Relaxed structures: amorphous Ta34Zr25Al23La18 oxide

A learned potential made each cell by melting and quenching, and DFT then relaxed it at 0 K.

A cell of the glass, with its volume free (Al8La6O67Ta12Zr8), relaxed in r2SCAN+rVV10:
101
Lattice="10.9342 0 0 0 10.9342 0 0 0 10.9342" pbc="T T T"
Ta 9.447 9.677 0.029
Zr 1.563 6.036 0.147
O 10.282 6.117 0.208
Ta 7.493 3.175 0.314
O 5.819 4.15 0.435
O 8.165 7.884 0.45
O 9.382 3.116 0.566
O 3.181 4.85 0.567
O 5.157 0.576 0.676
O 0.782 4.142 0.679
O 3.093 1.892 0.916
O 5.45 6.684 0.897
O 8.357 10.571 1.345
Al 2.229 3.365 1.434
O 10.384 8.66 1.366
La 6.15 9 1.454
La 1.556 9.371 1.801
Al 10.395 3.705 1.866
O 7.229 2.405 2.042
Zr 4.737 5.031 1.953
O 3.912 9.617 2.103
Ta 4.161 0.541 2.302
O 0.767 2.601 2.414
O 1.485 6.626 2.356
La 9.35 7.052 2.561
O 3.078 3.997 2.859
O 9.355 4.686 2.885
O 2.271 0.413 3.012
O 5.989 0.075 3.096
Al 8.808 10.709 3.065
O 10.542 10.838 3.082
O 4.233 6.479 3.347
O 7.205 6.251 3.535
O 5.554 4.014 3.6
O 8.188 9.167 3.644
O 4.369 1.843 3.734
Ta 0.736 1.275 3.822
Zr 6.422 2.135 3.81
O 5.669 8.52 3.893
Ta 2.473 6.748 4.02
O 1.754 8.524 4.159
O 10.083 2.323 4.33
Al 8.255 5.051 4.396
O 7.987 0.688 4.521
Zr 3.617 3.596 4.792
Ta 6.622 9.784 4.82
O 1.92 2.344 4.98
O 7.821 3.372 4.996
O 2.22 5.187 5.015
O 9.622 6.148 4.985
Zr 5.745 6.713 4.995
O 0.554 0.319 5.611
O 3.759 7.413 5.627
O 5.164 10.737 5.57
Ta 9.112 2.101 5.935
O 4.797 5.012 5.888
O 7.289 5.665 6.017
O 5.403 2.399 6.147
La 2.678 9.435 6.131
O 6.697 8.552 6.307
O 0.992 6.917 6.441
O 9.84 8.784 6.465
Ta 10.146 6.951 6.589
O 3.034 0.734 6.818
Al 10.469 10.37 6.786
O 10.697 2.779 6.852
Zr 6.441 4.068 6.912
O 9.067 0.464 6.958
Ta 1.616 2.004 7.003
O 2.746 3.456 7.019
Ta 4.936 0.86 7.314
O 8.055 2.781 7.483
La 2.972 5.854 7.496
O 6.722 0.315 7.785
O 4.593 9.822 7.927
O 0.723 10.646 7.996
O 2.404 8.338 8.127
O 9.643 5.973 8.172
O 5.525 4.584 8.53
Zr 6.553 9.202 8.465
Al 8.202 1.017 8.675
O 4.494 1.645 8.946
O 1.422 2.089 8.984
O 7.22 7.261 8.989
O 4.369 6.978 9.123
O 1.373 5.408 9.221
O 9.824 1.462 9.281
Al 0.45 0.645 9.422
La 10.506 3.756 9.35
O 9.974 8.349 9.522
O 8.134 10.187 9.485
Ta 3.493 8.784 9.55
O 7.28 1.966 9.931
Ta 8.983 6.797 9.925
Zr 5.886 5.921 9.994
O 5.435 9.086 10.147
O 2.924 10.535 10.17
O 7.948 5.004 10.258
Al 3.883 1.067 10.465
O 2.426 7.935 10.926
O 0.131 10.678 10.895

A cell of the glass, with its volume free (Al7La6O65Ta11Zr9), relaxed in r2SCAN+rVV10:
98
Lattice="10.8738 0 0 0 10.8738 0 0 0 10.8738" pbc="T T T"
Ta 5.493 3.197 0.324
O 2.796 6.205 0.369
O 10.564 1.066 0.599
O 5.26 5.248 0.572
Ta 10.048 9.876 0.62
O 0.24 5.523 1.115
O 8.337 0.018 1.163
Al 2.176 2.383 1.219
O 3.568 3.555 1.264
O 10.394 8.088 1.335
O 5.885 10.481 1.54
O 9.179 3.448 1.654
O 4.99 7.479 1.654
O 2.034 8.5 1.787
Ta 3.807 5.366 1.896
O 7.899 5.71 2.012
O 6.142 3.236 2.242
O 2.858 1.185 2.424
O 7.437 8.623 2.393
O 0.889 2.933 2.455
Al 10.578 4.296 2.505
La 3.799 10.029 2.5
O 10.483 10.366 2.475
Zr 10.101 1.571 2.606
Ta 6.702 6.928 2.632
Ta 0.643 7.065 2.631
Ta 7.31 10.568 2.945
Al 7.907 3.337 3.026
O 2.501 6.372 3.037
O 8.012 1.501 3.178
O 5.25 5.646 3.261
O 10.713 5.671 3.563
O 3.55 4.192 3.757
O 9.591 3.351 3.949
Al 5.371 3.8 3.907
O 5.779 10.509 4.145
O 0.433 8.044 4.188
O 8.585 9.903 4.278
O 0.093 1.117 4.404
O 7.08 4.043 4.464
O 7.133 6.93 4.505
Zr 10.807 9.979 4.514
La 2.344 2.142 4.608
O 2.188 10.144 4.597
O 5.04 2.248 4.729
Zr 3.543 6.098 4.95
O 4.105 8.125 5.069
Al 9.922 3.507 5.695
La 6.871 8.905 5.79
O 0.769 3.46 5.918
O 5.13 5.247 5.905
Zr 7.388 5.443 5.983
Ta 5.532 1.028 6.083
Ta 3.275 9.573 6.076
O 7.325 0.509 6.185
O 9.306 5.098 6.222
O 2.126 5.937 6.189
O 3.445 0.742 6.338
O 10.491 9.871 6.45
O 5.084 10.014 6.836
O 9.1 2.359 6.857
O 3.305 3.476 7.072
Zr 9.189 0.219 7.325
O 7.095 7.08 7.306
O 2.216 8.837 7.334
Al 1.618 3.783 7.403
La 0.487 6.978 7.407
O 5.661 2.145 7.576
O 6.915 4.392 7.723
O 8.227 9.342 7.683
Zr 4.821 4.5 7.866
O 1.393 2.221 8.273
Zr 7.889 2.776 8.501
O 1.153 4.976 8.584
La 3.551 1.384 8.833
O 4.481 6.233 8.767
O 10.303 0.596 8.903
O 9.389 6.789 8.894
Ta 7.886 7.877 8.9
O 7.662 0.862 9.018
O 9.659 3.246 9.494
O 4.37 3.485 9.622
O 6.176 8.945 9.665
Ta 0.311 2.026 9.844
O 1.008 7.051 9.768
O 7.087 6.699 10.251
O 3.633 8.828 10.297
O 8.699 9.216 10.272
O 7.13 3.546 10.354
Al 1.361 5.306 10.382
Zr 5.069 7.204 10.373
O 0.77 9.735 10.427
O 2.137 1.31 10.632
O 5.434 1.358 10.639
Zr 6.876 10.614 10.564
O 1.228 3.554 10.804
La 8.901 5.222 10.801
Ta 1.941 8.31 10.789

A cell of the glass, with its volume free (Al8La6O67Ta12Zr8), relaxed in r2SCAN+rVV10:
101
Lattice="10.9907 0 0 0 10.9907 0 0 0 10.9907" pbc="T T T"
O 5.88 9.63 0.135
O 3.936 0.624 0.268
O 1.358 1.316 0.267
O 4.773 5.561 0.39
O 2.389 8.646 0.522
O 8.098 2.826 0.658
Ta 3.408 6.87 0.693
Ta 1.465 3.002 0.906
Al 0.613 8.519 0.946
O 10.526 2.767 1.224
O 6.846 7.437 1.187
O 5.137 2.641 1.346
Al 10.273 5.721 1.415
O 10.835 9.904 1.622
O 0.761 4.772 1.908
O 8.06 9.706 1.873
O 0.042 7.193 2.095
O 4.477 8.153 2.122
La 6.635 5.127 2.2
Ta 6.302 9.05 2.192
Ta 4.081 1.117 2.267
O 9.03 4.964 2.316
O 3.074 6.08 2.448
O 2.53 2.646 2.502
O 5.623 0.018 2.554
Zr 9.162 2.956 2.748
O 2.861 10.716 2.826
O 8.691 0.989 2.895
Zr 9.636 10.194 3.147
Zr 1.243 6.021 3.366
O 7.321 3.273 3.531
Al 4.023 7.249 3.577
O 2.264 7.97 3.755
O 5.203 5.951 3.875
O 4.403 1.983 3.968
O 7.783 6.357 3.997
O 6.428 8.716 4.025
O 0.454 10.688 4.235
Ta 2.124 9.797 4.352
La 6.707 1.374 4.5
O 10.356 2.884 4.506
Al 2.865 2.974 4.465
O 9.392 8.707 4.476
O 1.67 4.501 4.675
O 10.717 6.091 4.846
Al 9.195 6.994 4.795
O 1.786 1.72 5.064
Zr 6.371 6.83 5.332
O 9.236 0.41 5.413
O 4.3 7.736 5.355
O 3.533 10.336 5.45
Ta 0.042 1.205 5.62
O 3.71 3.785 5.875
Ta 10.829 4.282 5.926
O 1.355 8.8 5.977
O 6.036 10.806 6.328
O 9.119 4.616 6.385
O 8.341 7.136 6.359
O 6.301 5.271 6.732
La 2.624 6.409 6.695
Ta 4.69 9.318 6.679
La 8.391 9.562 6.694
O 6.358 2.361 6.857
O 10.986 2.594 6.978
O 6.21 8.263 6.954
O 0.707 0.104 7.068
Zr 4.925 3.806 7.349
O 0.797 5.018 7.439
O 3.269 8.589 7.679
Ta 1.218 9.243 7.825
Zr 8.022 5.583 7.915
Ta 6.056 0.886 8.055
O 10.296 9.25 8.233
O 4.019 5.523 8.26
O 7.74 0.163 8.362
O 1.237 7.392 8.353
O 4.262 2.06 8.481
O 4.839 10.333 8.486
O 9.614 6.598 8.626
La 1.288 1.631 8.934
O 8.521 3.937 8.937
O 2.086 10.304 9.212
Zr 0.42 5.794 9.436
O 6.73 6.546 9.384
Al 9.617 8.15 9.438
O 5.644 4.031 9.53
Al 5.133 5.811 9.629
O 9.854 1.516 9.794
O 8.109 8.83 9.909
O 6.215 1.343 9.979
O 0.545 3.674 9.993
O 4.559 7.717 10.207
Zr 3.836 9.801 10.307
Ta 9.464 3.246 10.423
Ta 4.786 2.617 10.477
Al 6.613 8.017 10.477
O 2.997 3.26 10.645
O 10.853 7.775 10.566
La 8.086 0.17 10.841
O 9.883 5.277 10.803
O 2.026 6.051 10.751

A cell of the glass, with its volume free (Al8La7O68Ta11Zr9), relaxed in r2SCAN+rVV10:
103
Lattice="11.2676 0 0 0 11.2676 0 0 0 11.2676" pbc="T T T"
O 1.45 5.814 0.109
O 4.297 0.234 0.236
O 8.964 8.071 0.242
La 1.066 3.318 0.429
O 6.156 9.712 0.395
O 5.198 5.957 0.595
O 10.091 3.217 0.914
La 9.334 1.008 1.116
O 3.257 3.871 1.127
O 3.513 8.924 1.096
La 1.784 10.902 1.318
O 7.028 0.869 1.432
Al 5.62 11.09 1.439
Al 1.115 6.357 1.744
O 5.731 3.588 1.771
O 11.145 7.554 1.755
O 7.869 5.769 2.117
Ta 5.965 5.644 2.238
Zr 9.274 7.513 2.233
O 10.918 10.877 2.222
O 2.081 1.762 2.315
O 0.47 4.82 2.3
O 4.883 1.177 2.609
Al 6.562 2.16 2.557
Zr 9.766 4.15 2.653
O 2.531 6.902 2.669
O 8.182 2.84 2.802
O 5.496 7.406 2.785
Zr 3.741 2.95 2.861
Ta 3.928 8.553 2.907
O 5.276 10.002 2.874
O 9.088 8.965 3.46
O 2.917 10.196 3.487
Al 9.97 10.453 3.642
O 4.772 4.973 3.682
O 8.792 0.463 3.804
O 9.822 6.025 3.768
Al 4.357 11.245 3.949
O 10.414 2.869 4.01
O 2.413 3.797 4.119
O 6.371 2.226 4.426
Zr 2.545 5.737 4.454
La 1.135 1.682 4.619
O 3.613 7.758 4.736
O 3.71 1.504 4.798
Zr 8.544 2.089 4.875
O 11.104 10.751 4.934
O 7.443 6.782 5.151
O 8.182 4.161 5.259
O 0.985 6.432 5.445
O 5.405 10.963 5.387
Ta 9.025 5.86 5.456
La 5.842 5.196 5.93
Ta 5.487 1.467 6.052
O 3.533 5.659 6.26
O 1.108 3.255 6.416
O 9.648 7.398 6.441
O 10.075 1.939 6.458
Ta 3.642 7.806 6.649
O 7.303 1.446 6.711
O 1.388 0.443 6.799
O 5.021 3.241 6.76
O 3.292 9.608 6.819
O 9.049 10.592 6.822
Ta 10.976 10.64 6.836
La 7.611 8.622 6.89
O 10.201 4.987 6.968
O 5.404 7.524 7.055
Zr 0.22 6.864 7.22
O 0.301 8.982 7.23
Ta 10.882 3.273 7.525
O 4.17 0.951 7.63
Al 2.803 11.051 7.622
O 7.561 5.412 7.66
La 2.965 3.565 7.801
O 2.233 7.31 7.84
Zr 8.333 0.559 8.442
O 1.075 5.14 8.372
O 7.16 10.203 8.518
O 10.59 0.279 8.594
O 9.056 2.914 8.723
O 0.703 2.637 9.032
O 8.745 8.145 8.95
Ta 8.073 4.492 9.164
O 2.281 0.155 9.289
O 4.511 10.101 9.254
Al 0.7 0.902 9.491
O 6.357 1.212 9.458
O 0.119 7.275 9.494
O 3.471 5.13 9.598
Ta 4.607 0.796 9.679
Ta 1.937 6.403 9.659
O 3.85 2.556 9.927
O 6.06 7.898 9.926
O 6.553 4.069 10.125
O 9.226 5.563 10.143
Al 9.727 7.251 10.081
O 3.126 7.794 10.144
Zr 7.702 9.311 10.3
O 8.663 11.114 10.4
Ta 4.652 8.833 10.605
Zr 4.675 4.191 10.965
O 0.457 0.998 11.212

A cell of the glass, with its volume free (Al8La6O67Ta12Zr8), relaxed in r2SCAN+rVV10:
101
Lattice="11.0507 0 0 0 11.0507 0 0 0 11.0507" pbc="T T T"
O 1.444 10.631 0.105
O 6.799 3.12 0.209
O 9.037 1.712 0.3
O 2.968 7.209 0.314
Ta 10.683 0.832 0.353
Ta 3.26 0.255 0.591
La 4.551 3.52 0.741
La 6.842 6.898 0.765
O 5.105 1.092 0.917
O 0.594 2.351 0.922
O 8.132 9.471 0.856
Ta 6.567 10.865 1.001
O 0.489 5.818 1.199
O 9.279 6.924 1.227
O 9.251 4.145 1.276
O 5.457 9.509 1.623
Ta 1.94 7.093 1.809
O 0.523 8.482 1.88
O 10.422 10.826 1.908
Zr 9.603 8.877 2.29
O 2.968 0.05 2.393
O 5.898 4.39 2.415
O 7.364 0.556 2.465
Ta 10.069 5.488 2.549
O 5.179 6.95 2.475
La 7.801 2.831 2.698
O 2.778 5.64 2.742
Al 4.597 8.554 2.79
O 2.874 8.419 2.916
O 7.737 8.126 3.098
O 10.991 4.074 3.445
O 8.401 5.076 3.499
Zr 4.573 5.345 3.609
O 10.332 7.009 3.647
O 4.058 3.118 3.714
La 1.338 10.223 3.833
O 9.819 9.594 4.275
O 5.28 8.907 4.362
O 9.268 2.044 4.591
Ta 7.058 8.155 4.798
O 5.115 0.555 4.944
O 0.934 1.459 4.988
O 6.137 6.304 4.966
Ta 4.92 2.364 5.145
Ta 0.035 3.103 5.101
O 6.588 3.338 5.056
Al 10.252 8.066 5.193
O 0.95 8.308 5.205
Zr 7.748 5.02 5.386
Zr 8.731 0.383 5.619
O 4.069 5.273 5.628
O 8.63 7.134 5.552
O 7.413 9.808 5.551
O 1.478 4.176 5.74
O 9.668 4.474 5.841
Zr 4.601 9.88 6.089
O 2.737 10.394 6.15
O 3.962 7.953 6.394
Al 5.046 6.559 6.629
O 3.872 2.529 6.671
O 10.219 0.111 6.868
O 7.453 1.021 6.987
O 6.514 7.609 7.018
O 10.786 2.814 7.12
Zr 2.923 4.379 7.096
O 10.098 8.398 7.056
La 1.753 7.986 7.27
La 1.427 1.018 7.401
O 7.922 5.245 7.417
Ta 9.673 4.234 7.826
Zr 8.411 7.325 7.791
O 5.412 10.223 7.983
O 4.605 5.515 8.067
Al 10.1 9.903 8.081
O 10.195 6.035 8.244
O 2.133 5.831 8.327
O 8.268 9.706 8.271
Al 7.009 11 8.275
O 0.885 9.882 8.436
O 2.106 3.047 8.506
O 8.551 3.023 8.762
O 3.781 7.932 9.025
Al 5.004 9.132 9.378
O 0.379 1.488 9.618
Ta 3.58 6.16 9.706
O 8.96 7.788 9.733
O 10.705 4.175 9.854
O 0.633 7.723 10.095
O 6.475 8.475 10.054
Al 0.67 9.442 10.143
Al 8.188 9.392 10.107
O 10.04 10.195 10.07
O 7.105 11.045 10.094
Ta 1.314 3.129 10.255
O 8.278 5.377 10.256
Zr 10.3 6.345 10.436
O 4.083 10.166 10.428
Ta 8.45 3.527 10.613
O 2.593 4.588 10.63
O 5.094 5.598 10.694
O 2.886 1.964 10.894

A cell of the glass, with its volume free (Al8La6O69Ta12Zr9), relaxed in r2SCAN+rVV10:
104
Lattice="11.1921 0 0 0 11.1921 0 0 0 11.1921" pbc="T T T"
O 1.589 1.487 0.097
O 9.515 1.869 0.286
La 3.933 10.772 0.29
Zr 2.639 3.314 0.515
O 0.651 3.94 0.545
O 7.964 11.028 0.616
O 2.686 5.328 0.878
O 5.429 5.847 0.877
Zr 6.531 7.617 0.887
O 10.527 10.433 0.947
Zr 9.599 6.451 1.092
O 0.538 6.651 1.214
Ta 0.684 8.812 1.172
O 9.289 4.377 1.344
O 1.826 10.42 1.505
O 4.938 8.936 1.557
Al 1.129 0.855 1.711
Ta 9.222 0.456 1.938
O 4.284 3.565 1.912
O 8.234 7.992 1.877
Al 1.985 6.2 2.244
O 2.365 8.004 2.252
O 4.892 0.936 2.495
O 2.328 2.022 2.453
O 10.891 1.213 2.623
Ta 5.265 5.136 2.609
O 8.268 1.929 2.693
Al 8.505 3.674 2.761
O 10.946 8.632 2.75
O 6.96 4.468 2.875
O 5.863 7.059 3.049
Ta 4.171 8.067 3.052
O 9.617 6.386 3.235
O 3.579 6.14 3.284
Ta 3.988 2.207 3.384
O 8.928 10.415 3.36
O 1.066 5.492 3.57
Zr 9.151 8.375 3.789
O 9.606 3.808 4.101
Al 10.575 5.232 4.15
O 4.681 3.874 4.377
O 4.347 9.167 4.491
O 0.57 10.926 4.829
La 9.697 1.488 4.96
O 3.393 1.463 5.101
Al 1.651 6.063 5.153
O 0.733 2.472 5.338
O 2.057 7.783 5.265
O 10.503 8.299 5.303
O 7.888 7.455 5.393
O 7.365 2.066 5.472
Ta 0.931 9.266 5.731
O 11.166 5.649 5.793
Ta 1.701 1.007 5.91
Al 4.396 4.797 5.93
O 2.634 4.961 5.992
O 4.907 6.591 6
O 6.511 4.737 6.243
O 8.891 10.788 6.245
O 2.526 10.341 6.314
Zr 4.193 8.782 6.546
Ta 6.798 6.662 6.634
Ta 7.55 3.192 6.843
O 9.394 3.193 6.944
O 0.008 0.649 7.293
La 0.819 3.927 7.4
O 0.172 9.27 7.447
O 5.169 10.387 7.358
O 2.142 1.858 7.616
O 4.306 3.917 7.561
La 10.263 7.102 7.603
O 6.083 8.096 7.65
Ta 9.728 10.568 7.836
O 2.947 8.241 7.868
La 4.432 1.251 8.016
O 8.099 6.069 8
O 6.637 2.298 8.222
O 0.83 6.03 8.489
O 9.102 8.868 8.596
Zr 6.297 9.722 9.012
O 8.161 11.096 9.042
Zr 1.036 0.928 9.298
Ta 4.28 4.584 9.316
O 6.036 5.191 9.337
O 2.828 0.074 9.446
O 11.133 2.747 9.356
Al 7.74 5.398 9.639
O 3.462 6.282 9.63
Al 3.221 8.025 9.555
O 10.708 10.856 9.644
O 2.296 4.079 9.752
O 5.587 0.249 9.912
O 8.434 3.802 9.874
O 4.636 8.946 10.031
O 4.445 2.99 10.412
O 10.341 5.533 10.401
La 7.244 1.79 10.47
Zr 1.286 5.891 10.478
O 7.239 8.849 10.588
O 1.843 8.113 10.689
Zr 9.161 9.762 10.65
Ta 10.186 3.528 10.851
O 7.887 6.359 11.083
O 10.318 8.172 11.173
